Relaxed crystal structures

Ni5Zn3Ge2 (R-3m), relaxed in r2SCAN:
{"group": "R-3m", "cell": {"a": 4.048, "c": 24.882}, "sites": [["Zn", "3a", 0, 0, 0], ["Zn", "6c", 0, 0, 0.1968], ["Ge", "6c", 0, 0, 0.4005], ["Ni", "6c", 0, 0, 0.0974], ["Ni", "6c", 0, 0, 0.2986], ["Ni", "3b", 0, 0, 0.5]]}

Ni5CuGe2 (P4/mmm), relaxed in r2SCAN:
{"group": "P4/mmm", "cell": {"a": 3.587, "c": 6.96}, "sites": [["Ge", "1a", 0, 0, 0], ["Ge", "1b", 0, 0, 0.5], ["Cu", "1c", 0.5, 0.5, 0], ["Ni", "1d", 0.5, 0.5, 0.5], ["Ni", "4i", 0, 0.5, 0.2495]]}

Ni3Zn2Ge2 (R-3m), relaxed in r2SCAN:
{"group": "R-3m", "cell": {"a": 4.063, "c": 19.208}, "sites": [["Zn", "6c", 0, 0, 0.1242], ["Ni", "6c", 0, 0, 0.2533], ["Ge", "6c", 0, 0, 0.3754], ["Ni", "3b", 0, 0, 0.5]]}

Ni4GaGe3 (R3), relaxed in r2SCAN:
{"group": "R3", "cell": {"a": 6.517, "c": 8.178}, "sites": [["Ni", "3a", 0, 0, 0.14], ["Ni", "9b", 0.077, 0.6485, 0.2781], ["Ga", "3a", 0, 0, 0.8391], ["Ge", "9b", 0.2761, 0.0436, 0.3792]]}

Ni2ZnGe (P21), relaxed in PBE:
{"group": "P2_1", "cell": {"a": 4.692, "b": 4.649, "c": 4.641, "beta": 92.29}, "sites": [["Ni", "2a", 0.1304, 0.142, 0.8835], ["Ni", "2a", 0.3501, 0.8577, 0.4054], ["Ge", "2a", 0.832, 0.8374, 0.6027], ["Zn", "2a", 0.6451, 0.1505, 0.0827]]}

Ni2ZnGe (P21), relaxed in r2SCAN:
{"group": "P2_1", "cell": {"a": 4.627, "b": 4.594, "c": 4.576, "beta": 92.19}, "sites": [["Ni", "2a", 0.1315, 0.142, 0.8831], ["Ni", "2a", 0.3499, 0.8576, 0.406], ["Ge", "2a", 0.8318, 0.8374, 0.6039], ["Zn", "2a", 0.6454, 0.1498, 0.0823]]}
